Relaxed structures from a DFT study of the etch step (*N)2SnF2 + H2O(g) → (*N)SnF2(OH) + *NH (H2O breaking the Sn-N back bond; once the site has reacted with 1 HF; Sn in place of the reacting Si atom; the site also has a dative bond to *NH2) on β-Si3N4(0001) with 6.0 NH2 and 6.0 NH per nm²

They can include metastable forms, forms that only their symmetry keeps from distorting, and reference structures, such as a clean host or a free molecule. Many lattices were held, and may come from another functional. Learned potentials proposed many of the starting structures, and made any amorphous part.

A slab (2 F, 46 H, 68 N, 1 O, 44 Si and 1 Sn atoms), relaxed in r2SCAN+rVV10 with the first 60 atoms held:
162
Lattice="13.1581 0 0 -6.5791 11.3953 0 0 0 25" pbc="T T F"
H 10.907 0.976 6
H 6.859 1.361 6
H 1.971 1.461 6
H 4.328 4.775 6
H 0.28 5.159 6
H 8.55 5.26 6
H -2.251 8.573 6
H 6.859 8.958 6
H 1.971 9.058 6
H 4.546 1.866 6.36
H -0.657 2.727 6.36
H 9.269 3.005 6.359
H -2.033 5.664 6.36
H 5.922 6.525 6.36
H 2.689 6.803 6.359
H 4.546 9.463 6.36
H -0.657 10.323 6.36
H -3.89 10.602 6.359
N 8.772 0 7.197
Si 10.487 0.212 7.197
Si 7.731 1.379 7.197
Si 1.52 2.207 7.197
N -0.203 2.392 7.197
N 4.609 2.426 7.197
N 8.752 2.779 7.197
N 2.193 3.798 7.197
Si 3.908 4.011 7.197
Si 1.152 5.177 7.197
Si 8.099 6.006 7.197
N -1.97 6.225 7.197
N 6.376 6.191 7.197
N 2.173 6.577 7.197
N -4.386 7.597 7.197
Si -2.672 7.809 7.197
Si 7.731 8.975 7.197
Si 1.52 9.804 7.197
N -0.203 9.989 7.197
N 4.609 10.023 7.197
N -4.406 10.375 7.197
N 4.386 0 8.649
N 10.985 1.02 8.649
N 1.97 1.372 8.649
N 6.783 1.406 8.649
Si 5.059 1.591 8.649
Si -1.152 2.42 8.649
Si 9.251 3.586 8.649
N -2.193 3.799 8.649
N 4.406 4.818 8.649
N 0.203 5.205 8.649
N 8.549 5.171 8.649
Si -1.52 5.389 8.649
Si 5.427 6.218 8.649
Si 2.672 7.384 8.649
N 4.386 7.597 8.649
N -2.173 8.617 8.649
N 1.97 8.969 8.649
N 6.782 9.003 8.649
Si 5.059 9.188 8.649
Si -1.152 10.017 8.649
Si -3.908 11.183 8.649
N 8.779 0 10.127
Si 10.496 0.197 10.103
Si 7.739 1.385 10.098
Si 1.511 2.196 10.124
N -0.225 2.408 10.114
N 4.621 2.419 10.09
N 8.752 2.793 10.094
Si 3.913 4.003 10.109
Si 1.158 5.18 10.111
Si 8.078 6.009 10.097
N -1.944 6.228 10.088
N 6.356 6.193 10.092
N 2.173 6.589 10.096
N 8.773 7.588 10.122
Si -2.668 7.806 10.104
Si 7.741 8.972 10.096
Si 1.508 9.804 10.101
N -0.214 9.986 10.092
N 4.624 10.015 10.094
N -4.363 10.34 10.073
N 2.192 3.789 10.15
N 1.945 1.283 11.505
N 6.802 1.408 11.547
Si 5.083 1.595 11.545
Si -1.238 2.447 11.513
Si 9.21 3.628 11.545
Si -1.503 5.411 11.548
Si 5.088 9.185 11.549
Si -3.877 11.152 11.519
N 10.992 1 11.577
N 10.924 3.838 11.599
N 4.39 4.822 11.559
N 0.221 5.181 11.58
N 8.51 5.194 11.556
Si 5.412 6.212 11.555
Si 2.672 7.406 11.551
N 4.389 7.606 11.635
N -2.177 8.609 11.557
N 1.954 8.976 11.554
N 6.805 9.032 11.552
Si -1.154 9.997 11.556
N -2.17 11.394 11.642
N 4.608 2.496 12.904
N 8.735 2.735 12.923
N 6.42 6.242 12.931
N -2.027 6.268 12.919
N 2.184 6.542 12.942
N -0.158 9.998 12.942
N 4.573 10.044 12.932
Si 10.448 0.189 13.029
Si 7.714 1.367 13.015
Si 3.918 4.052 13.05
Si 8.112 6.048 13.013
Si -2.681 7.844 13.045
Si 7.718 8.993 13.031
Si 1.532 9.795 13.022
N -4.43 10.386 12.951
N -0.402 2.529 13.069
Si 1.172 5.177 13.051
N 8.751 0 13.159
N -4.388 7.633 13.155
N 2.222 3.848 13.333
Sn 1.613 1.888 13.422
H -0.452 3.483 13.469
H -2.411 5.639 13.623
H 2.943 6.51 13.626
H 6.073 6.913 13.619
H 4.196 9.404 13.631
H -0.513 10.663 13.629
H 4.384 1.884 13.687
H -1.029 2.01 13.723
H 9.357 2.91 13.704
H -3.763 10.445 13.719
N 6.747 1.308 14.441
N 4.414 4.941 14.441
N 0.098 5.117 14.405
N 8.666 5.212 14.427
N 6.721 8.89 14.433
N 2.114 8.991 14.43
N 10.956 0.966 14.492
H -0.574 5.865 14.523
N -2.215 8.581 14.506
H 5.391 5.152 14.578
H 1.792 8.052 14.616
H -1.285 8.945 14.63
H 6.099 9.671 14.595
F 3.067 1.307 14.681
H 6.129 2.074 14.667
H 8.19 4.353 14.666
F 0.605 0.817 14.808
H 11.806 0.655 14.952
H -2.898 8.998 15.128
H 10.244 1.216 15.162
H 8.749 5.81 15.24
H 7.195 0.934 15.266
H 3.959 4.653 15.298
H 0.54 4.869 15.281
H 7.265 8.706 15.27
H 2.133 9.551 15.272
H -4.948 10.888 15.66
O -4.231 10.409 16.114
H -3.561 11.104 16.152

A slab (2 F, 46 H, 68 N, 1 O, 44 Si and 1 Sn atoms), relaxed in r2SCAN+rVV10 with the first 60 atoms held:
162
Lattice="13.1581 0 0 -6.5791 11.3953 0 0 0 25" pbc="T T F"
H 10.907 0.976 6
H 6.859 1.361 6
H 1.971 1.461 6
H 4.328 4.775 6
H 0.28 5.159 6
H 8.55 5.26 6
H -2.251 8.573 6
H 6.859 8.958 6
H 1.971 9.058 6
H 4.546 1.866 6.36
H -0.657 2.727 6.36
H 9.269 3.005 6.359
H -2.033 5.664 6.36
H 5.922 6.525 6.36
H 2.689 6.803 6.359
H 4.546 9.463 6.36
H -0.657 10.323 6.36
H -3.89 10.602 6.359
N 8.772 0 7.197
Si 10.487 0.212 7.197
Si 7.731 1.379 7.197
Si 1.52 2.207 7.197
N -0.203 2.392 7.197
N 4.609 2.426 7.197
N 8.752 2.779 7.197
N 2.193 3.798 7.197
Si 3.908 4.011 7.197
Si 1.152 5.177 7.197
Si 8.099 6.006 7.197
N -1.97 6.225 7.197
N 6.376 6.191 7.197
N 2.173 6.577 7.197
N -4.386 7.597 7.197
Si -2.672 7.809 7.197
Si 7.731 8.975 7.197
Si 1.52 9.804 7.197
N -0.203 9.989 7.197
N 4.609 10.023 7.197
N -4.406 10.375 7.197
N 4.386 0 8.649
N 10.985 1.02 8.649
N 1.97 1.372 8.649
N 6.783 1.406 8.649
Si 5.059 1.591 8.649
Si -1.152 2.42 8.649
Si 9.251 3.586 8.649
N -2.193 3.799 8.649
N 4.406 4.818 8.649
N 0.203 5.205 8.649
N 8.549 5.171 8.649
Si -1.52 5.389 8.649
Si 5.427 6.218 8.649
Si 2.672 7.384 8.649
N 4.386 7.597 8.649
N -2.173 8.617 8.649
N 1.97 8.969 8.649
N 6.782 9.003 8.649
Si 5.059 9.188 8.649
Si -1.152 10.017 8.649
Si -3.908 11.183 8.649
N 8.774 0.006 10.122
Si 10.494 0.2 10.102
Si 7.743 1.397 10.101
Si 1.511 2.226 10.08
N -0.217 2.396 10.103
N 4.623 2.417 10.094
N 8.773 2.796 10.1
N 2.199 3.808 10.139
Si 3.924 4.002 10.109
Si 1.163 5.193 10.093
Si 8.085 6.003 10.1
N -1.959 6.208 10.098
N 6.357 6.179 10.097
N 2.176 6.598 10.101
N 8.772 7.59 10.115
Si -2.669 7.799 10.104
Si 7.733 8.973 10.101
Si 1.506 9.814 10.097
N -0.217 9.987 10.092
N 4.62 10.011 10.095
N -4.4 10.376 10.099
N 2.001 1.368 11.49
Si 5.085 1.579 11.55
N 8.556 5.182 11.55
N 1.958 8.991 11.55
N 6.792 8.985 11.549
N 10.988 1.007 11.553
N 6.798 1.43 11.551
Si -1.165 2.397 11.566
Si 9.251 3.601 11.571
N 4.401 4.803 11.571
N 0.213 5.205 11.551
Si -1.511 5.392 11.563
Si 5.416 6.208 11.563
Si 2.667 7.427 11.555
N -2.175 8.602 11.555
Si 5.082 9.188 11.561
Si -1.158 9.995 11.558
Si -3.893 11.173 11.555
N -2.179 11.389 11.637
N -2.169 3.79 11.703
N 4.384 7.6 11.655
H 2.478 2.024 12.115
H 0.673 1.704 12.442
O -0.1 2.232 12.845
N 4.527 2.431 12.921
N 8.737 2.741 12.948
N 6.438 6.214 12.929
N -0.151 10.005 12.935
N 4.582 10.071 12.936
N -4.467 10.382 12.95
Si 10.472 0.239 13.027
Si 7.716 1.37 13.019
Si 1.185 5.189 12.962
Si 8.131 6.033 13.005
N -2.005 6.253 12.955
N 2.144 6.588 12.959
Si -2.675 7.839 13.046
Si 7.718 8.983 13.026
Si 1.542 9.818 13.018
Si 3.931 4.03 13.059
N -4.383 7.626 13.132
N 8.765 0.011 13.155
N 2.225 3.872 13.249
H 4.147 1.803 13.627
H 9.506 2.665 13.62
H -2.54 5.644 13.584
H 2.927 6.497 13.612
H 6.079 6.85 13.64
H 4.198 9.441 13.642
H -0.503 10.663 13.631
H -4.386 10.968 13.779
H -0.796 5.186 14.339
N 10.832 1.171 14.413
N 6.71 1.285 14.418
N 4.42 4.908 14.449
N 0.191 4.96 14.444
N 8.732 5.224 14.407
N 6.743 8.903 14.444
N 2.125 9.018 14.431
N -2.181 8.539 14.53
H 6.054 2.035 14.588
H 8.421 4.28 14.587
H 5.401 5.071 14.619
H 1.825 8.074 14.617
H -1.198 8.778 14.58
H 6.105 9.667 14.623
F 2.382 1.29 14.685
H 11.759 1.391 14.776
Sn 1.275 2.956 14.802
H -2.723 9.337 14.84
H 10.22 0.972 15.193
H 0.544 5.529 15.213
H 8.76 5.786 15.248
H 7.183 1.015 15.27
H 3.904 4.676 15.294
H 7.248 8.642 15.281
H 2.129 9.581 15.271
N -0.069 2.035 16.008
F 2.292 3.905 16.226
H 0.467 1.376 16.569
H -0.451 2.72 16.656

A slab (2 F, 46 H, 68 N, 1 O, 44 Si and 1 Sn atoms), relaxed in r2SCAN+rVV10 with the first 60 atoms held:
162
Lattice="13.1581 0 0 -6.5791 11.3953 0 0 0 25" pbc="T T F"
H 10.907 0.976 6
H 6.859 1.361 6
H 1.971 1.461 6
H 4.328 4.775 6
H 0.28 5.159 6
H 8.55 5.26 6
H -2.251 8.573 6
H 6.859 8.958 6
H 1.971 9.058 6
H 4.546 1.866 6.36
H -0.657 2.727 6.36
H 9.269 3.005 6.359
H -2.033 5.664 6.36
H 5.922 6.525 6.36
H 2.689 6.803 6.359
H 4.546 9.463 6.36
H -0.657 10.323 6.36
H -3.89 10.602 6.359
N 8.772 0 7.197
Si 10.487 0.212 7.197
Si 7.731 1.379 7.197
Si 1.52 2.207 7.197
N -0.203 2.392 7.197
N 4.609 2.426 7.197
N 8.752 2.779 7.197
N 2.193 3.798 7.197
Si 3.908 4.011 7.197
Si 1.152 5.177 7.197
Si 8.099 6.006 7.197
N -1.97 6.225 7.197
N 6.376 6.191 7.197
N 2.173 6.577 7.197
N -4.386 7.597 7.197
Si -2.672 7.809 7.197
Si 7.731 8.975 7.197
Si 1.52 9.804 7.197
N -0.203 9.989 7.197
N 4.609 10.023 7.197
N -4.406 10.375 7.197
N 4.386 0 8.649
N 10.985 1.02 8.649
N 1.97 1.372 8.649
N 6.783 1.406 8.649
Si 5.059 1.591 8.649
Si -1.152 2.42 8.649
Si 9.251 3.586 8.649
N -2.193 3.799 8.649
N 4.406 4.818 8.649
N 0.203 5.205 8.649
N 8.549 5.171 8.649
Si -1.52 5.389 8.649
Si 5.427 6.218 8.649
Si 2.672 7.384 8.649
N 4.386 7.597 8.649
N -2.173 8.617 8.649
N 1.97 8.969 8.649
N 6.782 9.003 8.649
Si 5.059 9.188 8.649
Si -1.152 10.017 8.649
Si -3.908 11.183 8.649
N 8.774 0.005 10.12
Si 10.494 0.199 10.101
Si 7.742 1.395 10.101
Si 1.511 2.229 10.077
N -0.217 2.397 10.101
N 4.623 2.416 10.094
N 8.771 2.795 10.099
N 2.199 3.81 10.137
Si 3.925 4.001 10.109
Si 1.163 5.194 10.093
Si 8.086 6.002 10.102
N -1.96 6.206 10.097
N 6.359 6.181 10.096
N 2.176 6.599 10.101
N 8.774 7.59 10.124
Si -2.666 7.797 10.105
Si 7.734 8.974 10.103
Si 1.505 9.813 10.098
N -0.219 9.988 10.094
N 4.622 10.01 10.096
N -4.404 10.379 10.096
N 2.003 1.373 11.483
N 0.212 5.205 11.55
N 10.988 1.005 11.553
N 6.796 1.424 11.55
Si 5.082 1.577 11.552
Si -1.162 2.393 11.566
Si 9.252 3.597 11.569
N 4.404 4.803 11.569
N 8.556 5.179 11.553
Si -1.512 5.389 11.562
Si 5.416 6.209 11.562
Si 2.667 7.426 11.556
N -2.168 8.597 11.557
N 1.958 8.99 11.55
N 6.796 8.986 11.553
Si 5.084 9.188 11.562
Si -1.159 9.998 11.561
Si -3.902 11.176 11.553
N -2.186 11.387 11.645
N -2.168 3.786 11.701
N 4.384 7.6 11.654
H 2.473 2.026 12.115
H 0.672 1.694 12.442
O -0.098 2.227 12.843
N 4.532 2.432 12.922
N 8.74 2.733 12.945
N 6.439 6.219 12.927
N -0.153 9.996 12.938
N 4.581 10.069 12.937
N -4.491 10.386 12.935
Si 10.472 0.237 13.027
Si 7.715 1.365 13.019
Si 1.185 5.184 12.961
Si 8.13 6.027 13.009
N -2.018 6.248 12.95
N 2.142 6.585 12.959
Si -2.672 7.845 13.041
Si 7.719 8.978 13.031
Si 1.54 9.814 13.019
Si 3.935 4.03 13.057
N 8.765 0.007 13.156
N 2.23 3.871 13.245
N -4.378 7.617 13.171
H 4.14 1.808 13.627
H 9.514 2.648 13.611
H -2.553 5.637 13.576
H 2.926 6.493 13.611
H 6.079 6.86 13.635
H 4.199 9.438 13.642
H -0.518 10.64 13.64
H -4.096 10.754 13.795
H -0.801 5.162 14.328
N 10.832 1.173 14.41
N 6.713 1.283 14.419
N 0.188 4.944 14.438
N 4.421 4.911 14.447
N 8.713 5.195 14.41
N -2.217 8.7 14.449
N 6.73 8.888 14.443
N 2.123 9.015 14.433
H 8.41 4.238 14.538
H 6.043 2.021 14.587
H 5.402 5.072 14.62
H 1.825 8.07 14.62
H 6.11 9.666 14.622
F 2.463 1.33 14.719
H -1.25 8.888 14.657
H 11.761 1.395 14.769
Sn 1.296 2.948 14.803
H 10.222 0.974 15.193
H 0.537 5.509 15.212
H 7.181 1.009 15.272
H 3.901 4.684 15.291
H 8.651 5.724 15.27
H -2.788 8.595 15.273
H 7.228 8.622 15.283
H 2.137 9.58 15.272
N -0.042 2 15.995
F 2.258 3.953 16.23
H 0.494 1.294 16.497
H -0.377 2.659 16.694

A slab (2 F, 46 H, 68 N, 1 O, 44 Si and 1 Sn atoms), relaxed in r2SCAN+rVV10 with the first 60 atoms held:
162
Lattice="13.1581 0 0 -6.5791 11.3953 0 0 0 25" pbc="T T F"
H 10.907 0.976 6
H 6.859 1.361 6
H 1.971 1.461 6
H 4.328 4.775 6
H 0.28 5.159 6
H 8.55 5.26 6
H -2.251 8.573 6
H 6.859 8.958 6
H 1.971 9.058 6
H 4.546 1.866 6.36
H -0.657 2.727 6.36
H 9.268 3.005 6.359
H -2.033 5.664 6.36
H 5.922 6.525 6.36
H 2.69 6.803 6.359
H 4.546 9.463 6.36
H -0.657 10.323 6.36
H -3.89 10.602 6.359
N 8.772 0 7.197
Si 10.487 0.212 7.197
Si 7.731 1.378 7.197
Si 1.52 2.207 7.197
N -0.203 2.392 7.197
N 4.609 2.426 7.197
N 8.752 2.779 7.197
N 2.193 3.798 7.197
Si 3.908 4.011 7.197
Si 1.152 5.177 7.197
Si 8.099 6.006 7.197
N -1.97 6.225 7.197
N 6.376 6.19 7.197
N 2.173 6.577 7.197
N -4.386 7.597 7.197
Si -2.672 7.809 7.197
Si 7.731 8.975 7.197
Si 1.52 9.804 7.197
N -0.203 9.989 7.197
N 4.609 10.023 7.197
N -4.406 10.375 7.197
N 4.386 0 8.649
N 10.985 1.02 8.649
N 1.97 1.372 8.649
N 6.782 1.406 8.649
Si 5.059 1.591 8.649
Si -1.152 2.42 8.649
Si 9.251 3.586 8.649
N -2.193 3.798 8.649
N 4.406 4.818 8.649
N 0.203 5.205 8.649
N 8.549 5.171 8.649
Si -1.52 5.39 8.649
Si 5.427 6.218 8.649
Si 2.672 7.384 8.649
N 4.386 7.597 8.649
N -2.173 8.617 8.649
N 1.97 8.969 8.649
N 6.782 9.003 8.649
Si 5.059 9.188 8.649
Si -1.152 10.017 8.649
Si -3.908 11.183 8.649
N 8.771 0.007 10.119
Si 10.489 0.199 10.104
Si 7.735 1.395 10.102
Si 1.515 2.214 10.091
N -0.219 2.402 10.108
N 4.623 2.413 10.093
N 8.769 2.793 10.099
N 2.197 3.803 10.134
Si 3.922 3.996 10.109
Si 1.165 5.188 10.096
Si 8.085 6.004 10.101
N -1.962 6.206 10.098
N 6.361 6.189 10.094
N 2.177 6.596 10.1
N 8.773 7.591 10.128
Si -2.667 7.796 10.102
Si 7.74 8.981 10.101
Si 1.507 9.812 10.097
N -0.216 9.984 10.092
N 4.622 10.014 10.097
N -4.389 10.371 10.09
N 1.991 1.334 11.463
N 6.787 1.429 11.549
Si -1.172 2.4 11.548
N 1.96 8.99 11.547
Si -3.891 11.176 11.547
N 10.978 0.998 11.572
Si 5.066 1.579 11.559
Si 9.245 3.601 11.563
N 4.415 4.799 11.562
N 0.214 5.207 11.555
N 8.55 5.18 11.553
Si -1.506 5.389 11.562
Si 5.416 6.203 11.558
Si 2.672 7.425 11.552
N 4.391 7.601 11.644
N -2.161 8.587 11.557
N 6.805 9.025 11.56
Si 5.086 9.186 11.557
Si -1.153 9.991 11.557
N -2.178 11.375 11.648
N -2.179 3.792 11.688
H 2.24 1.985 12.21
H 0.185 1.261 12.942
N 4.533 2.426 12.937
N 8.734 2.727 12.938
N 6.436 6.224 12.923
N -0.162 9.983 12.944
N 4.585 10.057 12.94
Si 10.438 0.198 13.035
Si 7.698 1.364 13.017
Si 3.93 4.025 13.049
Si 1.198 5.196 12.969
Si 8.121 6.022 13.011
N -2.015 6.235 12.959
N 2.15 6.603 12.96
Si -2.666 7.825 13.031
Si 7.728 8.969 13.032
Si 1.531 9.799 13.021
N -4.413 10.358 12.967
N 8.74 0 13.136
N -0.232 2.193 13.056
N 2.237 3.882 13.207
N -4.372 7.608 13.172
H 4.063 1.811 13.609
H -2.543 5.617 13.584
H 2.937 6.5 13.607
H 6.068 6.846 13.643
H 4.208 9.422 13.645
H -3.635 10.267 13.628
H -0.506 10.662 13.625
H -1.004 2.092 13.729
H 9.452 2.748 13.658
H 1.979 0.494 14.285
N 6.715 1.279 14.421
N 4.409 4.915 14.442
N 0.225 4.96 14.447
H -0.76 5.203 14.395
N 8.692 5.189 14.417
N -2.245 8.736 14.426
N 6.734 8.879 14.438
N 2.129 9.022 14.436
N 10.797 1.005 14.517
H 5.987 1.961 14.58
H 8.323 4.262 14.584
H 5.389 5.047 14.64
H 1.849 8.075 14.638
H -1.272 8.941 14.602
H 6.089 9.639 14.606
Sn 1.258 2.898 14.732
O 2.356 1.245 14.775
H 11.658 1.008 15.053
H 10.017 1.073 15.155
H 7.138 0.957 15.279
H 3.881 4.664 15.276
H 0.62 5.44 15.254
H 8.663 5.743 15.265
H -2.735 8.489 15.275
H 7.242 8.659 15.285
H 2.162 9.594 15.269
F -0.221 2.257 15.855
F 2.18 3.844 16.195

A slab (2 F, 46 H, 68 N, 1 O, 44 Si and 1 Sn atoms), relaxed in r2SCAN+rVV10 with the first 60 atoms held:
162
Lattice="13.1581 0 0 -6.5791 11.3953 0 0 0 25" pbc="T T F"
H 10.907 0.976 6
H 6.859 1.361 6
H 1.971 1.461 6
H 4.328 4.775 6
H 0.28 5.159 6
H 8.55 5.26 6
H -2.251 8.573 6
H 6.859 8.958 6
H 1.971 9.058 6
H 4.546 1.866 6.36
H -0.657 2.727 6.36
H 9.269 3.005 6.359
H -2.033 5.664 6.36
H 5.922 6.525 6.36
H 2.689 6.803 6.359
H 4.546 9.463 6.36
H -0.657 10.323 6.36
H -3.89 10.602 6.359
N 8.772 0 7.197
Si 10.487 0.212 7.197
Si 7.731 1.379 7.197
Si 1.52 2.207 7.197
N -0.203 2.392 7.197
N 4.609 2.426 7.197
N 8.752 2.779 7.197
N 2.193 3.798 7.197
Si 3.908 4.011 7.197
Si 1.152 5.177 7.197
Si 8.099 6.006 7.197
N -1.97 6.225 7.197
N 6.376 6.191 7.197
N 2.173 6.577 7.197
N -4.386 7.597 7.197
Si -2.672 7.809 7.197
Si 7.731 8.975 7.197
Si 1.52 9.804 7.197
N -0.203 9.989 7.197
N 4.609 10.023 7.197
N -4.406 10.375 7.197
N 4.386 0 8.649
N 10.985 1.02 8.649
N 1.97 1.372 8.649
N 6.783 1.406 8.649
Si 5.059 1.591 8.649
Si -1.152 2.42 8.649
Si 9.251 3.586 8.649
N -2.193 3.799 8.649
N 4.406 4.818 8.649
N 0.203 5.205 8.649
N 8.549 5.171 8.649
Si -1.52 5.389 8.649
Si 5.427 6.218 8.649
Si 2.672 7.384 8.649
N 4.386 7.597 8.649
N -2.173 8.617 8.649
N 1.97 8.969 8.649
N 6.782 9.003 8.649
Si 5.059 9.188 8.649
Si -1.152 10.017 8.649
Si -3.908 11.183 8.649
N 8.75 0.003 10.132
Si 10.471 0.2 10.098
Si 7.712 1.399 10.116
Si 1.506 2.215 10.094
N -0.225 2.423 10.104
N 4.618 2.409 10.093
N 8.749 2.796 10.102
Si 1.174 5.176 10.076
Si 8.098 6.002 10.101
N -1.976 6.209 10.091
N 6.386 6.231 10.072
N 2.194 6.574 10.081
N -4.379 7.585 10.135
Si -2.667 7.804 10.101
Si 7.743 8.971 10.096
Si 1.504 9.801 10.098
N -0.215 9.985 10.089
N 4.613 10.017 10.091
N -4.354 10.332 10.071
N 2.226 3.809 10.212
Si 3.973 4.011 10.171
N 1.971 1.271 11.412
N 0.175 5.186 11.506
Si -1.546 5.382 11.549
Si 5.478 6.265 11.547
Si 2.7 7.394 11.525
N -2.153 8.597 11.548
N 1.951 8.939 11.536
Si -3.889 11.14 11.53
N 10.944 0.995 11.554
N 6.748 1.44 11.575
Si 5.009 1.576 11.563
Si -1.187 2.374 11.571
Si 9.234 3.582 11.577
N 4.611 4.773 11.632
N 8.539 5.174 11.572
N 4.405 7.616 11.625
N 6.817 9.049 11.556
Si 5.097 9.209 11.554
Si -1.143 9.991 11.554
N 10.96 3.787 11.678
N -2.18 11.365 11.659
H 1.841 1.699 12.312
H 2.637 3.305 12.736
N 4.267 2.472 12.864
N 8.725 2.675 12.945
Si 1.138 5.185 12.881
N 6.488 6.37 12.912
N 2.218 6.46 12.873
N -0.148 9.956 12.936
N 4.603 10.069 12.943
Si 10.446 0.213 13.029
Si 7.699 1.282 13.021
N -0.324 2.106 13.026
Si 8.168 6.075 13.015
N -1.942 6.268 12.956
Si -2.626 7.849 13.034
Si 7.745 9.001 13.033
Si 1.544 9.744 13.011
N -4.43 10.399 12.968
H 0.004 1.143 13.079
N 2.175 11.331 13.129
O 1.848 3.712 13.184
N -4.331 7.655 13.167
H 0.465 2.687 13.269
Si 4.762 4.098 13.295
H 3.025 6.207 13.492
H 9.485 2.593 13.627
H 7.089 3.63 13.579
H -2.394 5.661 13.645
H 6.122 6.997 13.629
H 4.239 9.427 13.647
H -0.492 10.632 13.62
H 4.192 1.858 13.674
H -3.709 10.403 13.687
N 6.249 3.845 14.107
N 6.688 1.134 14.413
N 8.825 5.285 14.412
N -2.2 8.731 14.448
N 2.143 8.918 14.391
N 6.758 8.91 14.446
N 10.74 1.094 14.482
N 3.977 5.024 14.499
N 0.475 5.152 14.548
H 2.024 7.923 14.501
H 8.617 4.324 14.637
H -1.23 8.926 14.645
H 6.145 9.693 14.628
H 11.648 1.489 14.675
H 6.29 2.024 14.725
H -0.213 4.417 14.721
H 6.436 4.628 14.716
H 0.083 6.028 14.884
H 7.142 0.662 15.186
H 8.828 5.855 15.249
H 10.268 0.743 15.304
H -2.718 8.495 15.282
H 7.26 8.652 15.286
H 2.178 9.407 15.273
Sn 2.43 4.404 15.466
F 1.768 2.657 15.955
F 2.032 5.321 17.12

A slab (2 F, 46 H, 68 N, 1 O, 44 Si and 1 Sn atoms), relaxed in r2SCAN+rVV10 with the first 60 atoms held:
162
Lattice="13.1581 0 0 -6.5791 11.3953 0 0 0 25" pbc="T T F"
H 10.907 0.976 6
H 6.859 1.361 6
H 1.971 1.461 6
H 4.328 4.775 6
H 0.28 5.159 6
H 8.55 5.26 6
H -2.251 8.573 6
H 6.859 8.958 6
H 1.971 9.058 6
H 4.546 1.866 6.36
H -0.657 2.727 6.36
H 9.269 3.005 6.359
H -2.033 5.664 6.36
H 5.922 6.525 6.36
H 2.689 6.803 6.359
H 4.546 9.463 6.36
H -0.657 10.323 6.36
H -3.89 10.602 6.359
N 8.772 0 7.197
Si 10.487 0.212 7.197
Si 7.731 1.379 7.197
Si 1.52 2.207 7.197
N -0.203 2.392 7.197
N 4.609 2.426 7.197
N 8.752 2.779 7.197
N 2.193 3.798 7.197
Si 3.908 4.011 7.197
Si 1.152 5.177 7.197
Si 8.099 6.006 7.197
N -1.97 6.225 7.197
N 6.376 6.191 7.197
N 2.173 6.577 7.197
N -4.386 7.597 7.197
Si -2.672 7.809 7.197
Si 7.731 8.975 7.197
Si 1.52 9.804 7.197
N -0.203 9.989 7.197
N 4.609 10.023 7.197
N -4.406 10.375 7.197
N 4.386 0 8.649
N 10.985 1.02 8.649
N 1.97 1.372 8.649
N 6.783 1.406 8.649
Si 5.059 1.591 8.649
Si -1.152 2.42 8.649
Si 9.251 3.586 8.649
N -2.193 3.799 8.649
N 4.406 4.818 8.649
N 0.203 5.205 8.649
N 8.549 5.171 8.649
Si -1.52 5.389 8.649
Si 5.427 6.218 8.649
Si 2.672 7.384 8.649
N 4.386 7.597 8.649
N -2.173 8.617 8.649
N 1.97 8.969 8.649
N 6.782 9.003 8.649
Si 5.059 9.188 8.649
Si -1.152 10.017 8.649
Si -3.908 11.183 8.649
N 8.75 0.001 10.132
Si 10.471 0.201 10.1
Si 7.712 1.395 10.114
Si 1.507 2.208 10.106
N -0.225 2.42 10.115
N 4.607 2.402 10.096
N 8.74 2.795 10.098
Si 1.173 5.175 10.073
Si 8.093 6.005 10.099
N -1.976 6.213 10.087
N 6.382 6.229 10.072
N 2.191 6.574 10.079
N -4.379 7.585 10.134
Si -2.667 7.806 10.1
Si 7.749 8.973 10.093
Si 1.502 9.8 10.098
N -0.215 9.989 10.088
N 4.614 10.019 10.091
N -4.344 10.328 10.071
N 2.225 3.808 10.203
Si 3.97 4.01 10.172
N 1.916 1.28 11.462
N 0.171 5.184 11.498
Si -1.549 5.382 11.542
Si 5.475 6.255 11.548
Si 2.696 7.391 11.523
N -2.147 8.596 11.548
N 1.948 8.94 11.538
Si 5.102 9.193 11.543
Si -1.151 9.999 11.549
Si -3.898 11.159 11.534
N 10.935 1.003 11.56
N 6.757 1.444 11.577
Si 5.015 1.581 11.569
Si -1.201 2.394 11.563
Si 9.219 3.592 11.564
N 10.931 3.798 11.643
N 4.608 4.765 11.635
N 8.52 5.177 11.572
N 4.402 7.607 11.616
N 6.82 9.043 11.551
N -2.187 11.376 11.644
H 1.209 1.3 12.2
H 2.537 3.182 12.682
N 4.284 2.458 12.87
N 8.734 2.679 12.943
Si 1.143 5.164 12.867
N 2.216 6.45 12.865
N 6.482 6.375 12.912
N -0.149 9.98 12.928
N 4.6 10.037 12.935
Si 10.463 0.179 13.015
Si 7.707 1.286 13.023
N -0.316 2.199 13.01
Si 8.16 6.079 13.016
N -1.947 6.263 12.952
Si -2.625 7.847 13.031
Si 7.747 8.999 13.027
Si 1.54 9.751 13.01
N -4.427 10.389 12.957
N 2.187 11.339 13.134
H 0.537 2.7 13.217
O 1.862 3.706 13.186
N -4.329 7.652 13.168
Si 4.741 4.084 13.3
H 3.022 6.199 13.484
H 9.472 2.684 13.645
H 7.074 3.649 13.562
H -2.4 5.656 13.639
H 6.114 7.001 13.629
H 4.209 9.395 13.626
H -0.497 10.648 13.618
H 4.163 1.835 13.665
H -3.721 10.422 13.69
H -0.934 2.196 13.812
N 6.241 3.855 14.105
N 6.71 1.148 14.423
N 8.815 5.288 14.419
N -2.189 8.726 14.445
N 2.131 8.914 14.386
N 6.761 8.905 14.441
N 10.847 0.978 14.52
N 3.976 5.018 14.512
N 0.484 5.17 14.534
H 2.021 7.916 14.479
H -1.217 8.918 14.635
H 6.126 9.673 14.605
H 6.3 2.034 14.731
H 8.544 4.353 14.682
H -0.221 4.457 14.724
H 6.422 4.649 14.701
H 11.748 0.769 14.935
H 0.115 6.063 14.851
H 7.145 0.661 15.196
H 10.127 0.834 15.218
H 8.846 5.884 15.236
H -2.7 8.488 15.283
H 7.265 8.672 15.287
H 2.17 9.39 15.275
Sn 2.417 4.419 15.47
F 1.675 2.716 16.002
F 2.031 5.39 17.098
